Relaxed structures: R-3m LiCoO2(10-14) on I-42d AgInTe2(001)

5 cells of LiCoO2(10-14) on 2 of AgInTe2(001), with [3-2-1-1] along [100]; the film is strained by +3.6% and +3.0% in the plane and −2.1% along its normal. The learned potential PET-MAD placed the film on the substrate, for up to three pairs of terminations. DFT then relaxed up to 6 Å on each side of the interface, with the rest of the substrate held and the rest of the film rigid, and the same atoms of each slab alone.

The interface (14 Ag, 45 Co, 14 In, 45 Li, 90 O and 28 Te atoms), relaxed in r2SCAN+rVV10:
236
Lattice="6.4964 0 0 0 12.9928 0 0 0 53.76" pbc="T T F"
Te 4.595 5.431 7.094
Te 4.595 11.927 7.094
Ag 4.149 3.596 8.958
Ag 4.149 10.092 8.958
In 5.988 6.089 9.255
In 5.988 12.585 9.255
Te 1.646 4.731 10.399
Te 1.646 11.228 10.399
Te 4.761 1.645 10.717
Te 4.761 8.142 10.717
In 0.046 3.262 12.187
Ag 3.062 6.338 12.156
In 0.046 9.759 12.187
Ag 3.062 12.835 12.156
Te 1.624 1.596 13.752
Te 4.872 4.9 13.752
Te 1.624 8.093 13.752
Te 4.872 11.396 13.752
Ag 0 0 15.338
In 3.248 3.248 15.338
Ag 0 6.496 15.338
In 3.248 9.745 15.338
Te 4.9 1.624 16.924
Te 1.596 4.872 16.924
Te 4.9 8.12 16.924
Te 1.596 11.369 16.924
In 3.248 0 18.511
Ag 0 3.248 18.511
In 3.248 6.496 18.511
Ag 0 9.745 18.511
Te 1.624 1.652 20.097
Te 4.872 4.845 20.097
Te 1.624 8.148 20.097
Te 4.872 11.341 20.097
In 0 0 21.683
Ag 3.248 3.248 21.683
In 0 6.496 21.683
Ag 3.248 9.745 21.683
Te 4.845 1.624 23.27
Te 1.652 4.872 23.27
Te 4.845 8.12 23.27
Te 1.652 11.369 23.27
In 0.025 9.755 24.829
Ag 2.906 0.315 24.855
In 6.47 3.28 24.872
Ag 3.226 6.531 24.886
Te 4.643 11.391 26.07
Te 4.673 4.694 26.545
Te 1.542 8.099 26.463
Te 1.541 1.819 26.704
Ag 0.215 12.537 27.278
In 3.846 9.255 27.86
In 3.93 2.447 28.413
Ag 6.038 7.814 28.443
Te 1.998 11.197 28.85
Te 6.477 5.145 28.863
O 4.457 0.128 30.995
Li 0.004 0.754 31.047
Co 4.033 1.985 31.016
O 5.809 2.72 31.047
Co 5.334 4.596 31.03
O 0.659 5.372 31.009
Li 2.729 5.998 31.034
O 1.852 7.993 30.96
Co 1.416 9.835 31.041
Co 2.717 12.387 31.033
O 2.202 1.285 31.077
Li 1.313 3.174 31.07
O 3.539 3.885 31.062
O 4.815 6.474 31.131
Co 0.116 7.243 31.054
Li 3.946 8.603 31.06
O 6.086 9.107 31.089
Li 5.194 11.158 31.058
O 3.214 10.525 31.155
O 0.883 11.708 31.207
O 3.865 2.077 32.916
O 6.483 7.294 32.92
Li 4.658 0.052 32.983
Co 2.081 1.352 32.978
Li 5.955 2.662 32.991
O 1.585 3.23 33.035
Co 3.386 3.947 32.967
O 5.175 4.666 32.95
Li 0.805 5.216 32.992
O 2.895 5.826 33.039
Co 4.69 6.545 32.997
Li 2.085 7.88 32.97
O 4.186 8.415 33.049
Co 5.978 9.157 32.988
O 1.258 9.862 32.955
Li 3.375 10.458 33.043
Co 0.789 11.751 33.035
O 2.578 12.501 32.959
O 0.287 0.62 33.06
O 5.492 11.028 33.065
O 1.949 1.427 34.899
Li 4.038 2.005 34.945
Co 1.45 3.296 34.938
O 3.247 4.016 34.888
Li 5.339 4.595 34.943
Co 2.753 5.892 34.941
O 4.552 6.618 34.913
Co 4.05 8.489 34.946
O 5.846 9.215 34.905
O 0.646 11.819 34.943
Co 0.15 0.7 34.95
O 6.145 2.572 34.991
O 0.951 5.172 34.988
Li 0.149 7.189 34.951
O 2.25 7.765 34.99
Li 1.434 9.788 34.961
O 3.547 10.365 34.996
Co 5.348 11.092 34.954
Li 2.74 12.409 34.961
O 4.847 12.966 34.994
O 0.017 0.767 36.847
O 1.316 3.366 36.847
O 2.616 5.964 36.847
O 3.915 8.563 36.847
O 5.214 11.162 36.847
Co 4.714 0.038 36.891
Li 2.118 1.34 36.892
O 4.214 1.908 36.934
Co 6.013 2.637 36.891
Li 3.417 3.939 36.892
O 5.514 4.507 36.934
Co 0.816 5.235 36.891
Li 4.716 6.537 36.892
O 0.317 7.105 36.934
Co 2.116 7.834 36.891
Li 6.015 9.136 36.892
O 1.616 9.704 36.934
Co 3.415 10.432 36.891
Li 0.818 11.734 36.892
O 2.915 12.302 36.934
O 4.581 0.11 38.794
Li 0.185 0.682 38.838
Co 4.081 1.979 38.837
O 5.88 2.708 38.794
Li 1.484 3.281 38.838
Co 5.38 4.577 38.837
O 0.683 5.307 38.794
Li 2.783 5.88 38.838
Co 0.183 7.176 38.837
O 1.982 7.905 38.794
Li 4.082 8.478 38.838
Co 1.482 9.775 38.837
O 3.281 10.504 38.794
Li 5.382 11.077 38.838
Co 2.781 12.373 38.837
O 2.281 1.25 38.881
O 3.581 3.849 38.881
O 4.88 6.448 38.881
O 6.179 9.046 38.881
O 0.982 11.645 38.881
O 3.947 2.05 40.741
O 5.246 4.649 40.741
O 0.049 7.248 40.741
O 1.349 9.846 40.741
O 2.648 12.445 40.741
Li 4.748 0.025 40.785
O 0.348 0.593 40.828
Co 2.148 1.321 40.784
Li 6.048 2.623 40.785
O 1.648 3.191 40.828
Co 3.447 3.92 40.784
Li 0.85 5.222 40.785
O 2.947 5.79 40.828
Co 4.746 6.518 40.784
Li 2.15 7.82 40.785
O 4.246 8.389 40.828
Co 6.046 9.117 40.784
Li 3.449 10.419 40.785
O 5.546 10.987 40.828
Co 0.849 11.716 40.784
Co 0.215 0.664 42.731
O 2.014 1.393 42.688
Li 4.115 1.966 42.732
Co 1.514 3.262 42.731
O 3.313 3.991 42.688
Li 5.414 4.564 42.732
Co 2.813 5.861 42.731
O 4.613 6.59 42.688
Li 0.217 7.163 42.732
Co 4.113 8.459 42.731
O 5.912 9.188 42.688
Li 1.516 9.761 42.732
Co 5.412 11.058 42.731
O 0.715 11.787 42.688
Li 2.815 12.36 42.732
O 6.211 2.534 42.775
O 1.014 5.132 42.775
O 2.313 7.731 42.775
O 3.613 10.329 42.775
O 4.912 12.928 42.775
O 0.084 0.729 44.634
O 1.384 3.327 44.634
O 2.683 5.926 44.634
O 3.982 8.524 44.634
O 5.282 11.123 44.634
Li 2.127 1.332 44.704
Co 6.088 2.597 44.691
Li 3.426 3.93 44.704
Co 0.891 5.196 44.691
Li 4.726 6.529 44.704
Co 2.191 7.794 44.691
Li 6.025 9.127 44.704
Co 3.49 10.393 44.691
Li 0.828 11.726 44.704
Co 4.789 12.991 44.691
O 4.303 1.866 44.755
O 5.602 4.465 44.755
O 0.405 7.063 44.755
O 1.704 9.662 44.755
O 3.003 12.261 44.755
O 4.644 0.071 46.59
O 2.368 1.209 46.645
Co 4.124 1.955 46.566
O 5.943 2.669 46.59
O 3.668 3.807 46.645
Co 5.423 4.554 46.566
O 0.746 5.268 46.59
O 4.967 6.406 46.645
Co 0.226 7.152 46.566
O 2.045 7.867 46.59
O 6.266 9.005 46.645
Co 1.525 9.751 46.566
O 3.345 10.465 46.59
O 1.069 11.603 46.645
Co 2.825 12.349 46.566
Li 0.347 0.612 46.66
Li 1.646 3.211 46.66
Li 2.945 5.809 46.66
Li 4.244 8.408 46.66
Li 5.544 11.006 46.66

The strained slab of R-3m LiCoO2(10-14) alone (45 Co, 45 Li and 90 O atoms), relaxed in r2SCAN+rVV10:
180
Lattice="6.4964 0 0 0 12.9928 0 0 0 28.8" pbc="T T F"
O 4.518 0.147 6.593
Li 0.057 0.762 6.6
O 5.817 2.746 6.593
Li 1.355 3.361 6.6
O 0.62 5.345 6.593
Li 2.655 5.96 6.6
O 1.919 7.943 6.593
Li 3.954 8.558 6.601
O 3.219 10.542 6.593
Li 5.253 11.156 6.6
O 2.254 1.279 6.66
Co 4.069 1.996 6.674
O 3.553 3.877 6.66
Co 5.368 4.595 6.674
O 4.853 6.476 6.66
Co 0.171 7.193 6.674
O 6.152 9.075 6.66
Co 1.47 9.792 6.674
O 0.955 11.673 6.66
Co 2.769 12.39 6.674
Li 4.752 0.031 8.54
O 3.89 2.086 8.497
Li 6.051 2.629 8.539
O 5.19 4.684 8.497
Li 0.853 5.226 8.54
O 6.489 7.283 8.497
Li 2.152 7.825 8.54
O 1.292 9.881 8.497
Li 3.453 10.425 8.54
O 2.591 12.48 8.497
O 0.312 0.626 8.609
Co 2.106 1.353 8.552
O 1.611 3.225 8.609
Co 3.406 3.952 8.552
O 2.911 5.824 8.609
Co 4.705 6.551 8.552
O 4.21 8.422 8.609
Co 6.004 9.149 8.552
O 5.509 11.021 8.609
Co 0.807 11.748 8.552
Co 0.179 0.694 10.507
O 1.977 1.418 10.466
Li 4.073 1.993 10.519
Co 1.478 3.292 10.507
O 3.277 4.017 10.466
Li 5.372 4.591 10.519
Co 2.777 5.891 10.507
O 4.576 6.615 10.466
Li 0.175 7.189 10.519
Co 4.077 8.489 10.507
O 5.875 9.214 10.466
Li 1.475 9.788 10.519
Co 5.376 11.088 10.507
O 0.678 11.812 10.466
Li 2.774 12.387 10.519
O 6.173 2.568 10.551
O 0.976 5.166 10.551
O 2.276 7.765 10.551
O 3.575 10.363 10.551
O 4.874 12.962 10.551
O 0.046 0.763 12.409
O 1.345 3.361 12.409
O 2.645 5.96 12.409
O 3.944 8.558 12.409
O 5.243 11.157 12.409
Co 4.743 0.033 12.452
Li 2.147 1.335 12.453
O 4.243 1.903 12.495
Co 6.043 2.632 12.452
Li 3.446 3.934 12.453
O 5.543 4.502 12.495
Co 0.846 5.23 12.452
Li 4.745 6.533 12.453
O 0.346 7.101 12.495
Co 2.145 7.829 12.452
Li 6.045 9.131 12.453
O 1.645 9.699 12.495
Co 3.444 10.428 12.452
Li 0.847 11.73 12.453
O 2.944 12.298 12.495
O 4.61 0.105 14.356
Li 0.214 0.678 14.4
O 2.311 1.246 14.442
Co 4.11 1.974 14.399
O 5.909 2.704 14.356
Li 1.513 3.276 14.4
O 3.61 3.844 14.442
Co 5.409 4.573 14.399
O 0.712 5.302 14.356
Li 2.812 5.875 14.4
O 4.909 6.443 14.442
Co 0.212 7.171 14.399
O 2.011 7.901 14.356
Li 4.112 8.473 14.4
O 6.208 9.041 14.442
Co 1.511 9.77 14.399
O 3.311 10.499 14.356
Li 5.411 11.072 14.4
O 1.011 11.64 14.442
Co 2.81 12.368 14.399
Li 4.777 0.02 16.347
Co 2.177 1.317 16.346
O 3.976 2.046 16.302
Li 6.077 2.619 16.347
Co 3.476 3.915 16.346
O 5.275 4.644 16.302
Li 0.88 5.217 16.347
Co 4.775 6.514 16.346
O 0.078 7.243 16.302
Li 2.179 7.816 16.347
Co 6.075 9.112 16.346
O 1.378 9.841 16.302
Li 3.478 10.414 16.347
Co 0.878 11.711 16.346
O 2.677 12.44 16.302
O 0.378 0.588 16.389
O 1.677 3.187 16.389
O 2.976 5.785 16.389
O 4.276 8.384 16.389
O 5.575 10.982 16.389
O 2.043 1.388 18.25
O 3.342 3.987 18.25
O 4.642 6.585 18.25
O 5.941 9.184 18.25
O 0.744 11.782 18.25
Co 0.244 0.659 18.293
Li 4.144 1.961 18.294
O 6.24 2.529 18.336
Co 1.543 3.258 18.293
Li 5.443 4.559 18.294
O 1.043 5.128 18.336
Co 2.842 5.856 18.293
Li 0.246 7.158 18.294
O 2.343 7.726 18.336
Co 4.142 8.455 18.293
Li 1.545 9.757 18.294
O 3.642 10.325 18.336
Co 5.441 11.053 18.293
Li 2.844 12.355 18.294
O 4.941 12.923 18.336
O 0.114 0.724 20.196
O 1.413 3.323 20.196
O 2.712 5.921 20.196
O 4.011 8.52 20.196
O 5.311 11.118 20.196
Li 2.156 1.327 20.266
O 4.332 1.862 20.316
Co 6.117 2.592 20.252
Li 3.455 3.926 20.266
O 5.631 4.46 20.316
Co 0.92 5.191 20.252
Li 4.755 6.524 20.266
O 0.434 7.059 20.316
Co 2.22 7.79 20.252
Li 6.054 9.123 20.266
O 1.733 9.657 20.316
Co 3.519 10.388 20.252
Li 0.857 11.721 20.266
O 3.033 12.256 20.316
Co 4.818 12.987 20.252
Co 4.153 1.95 22.127
Co 5.452 4.549 22.127
Co 0.255 7.148 22.127
Co 1.554 9.746 22.127
Co 2.854 12.345 22.127
O 4.673 0.066 22.152
Li 0.376 0.607 22.221
O 2.397 1.204 22.207
O 5.972 2.665 22.152
Li 1.675 3.206 22.221
O 3.697 3.803 22.207
O 0.775 5.263 22.152
Li 2.974 5.804 22.221
O 4.996 6.401 22.207
O 2.075 7.862 22.152
Li 4.274 8.403 22.221
O 6.295 9 22.207
O 3.374 10.46 22.152
Li 5.573 11.002 22.221
O 1.098 11.598 22.207
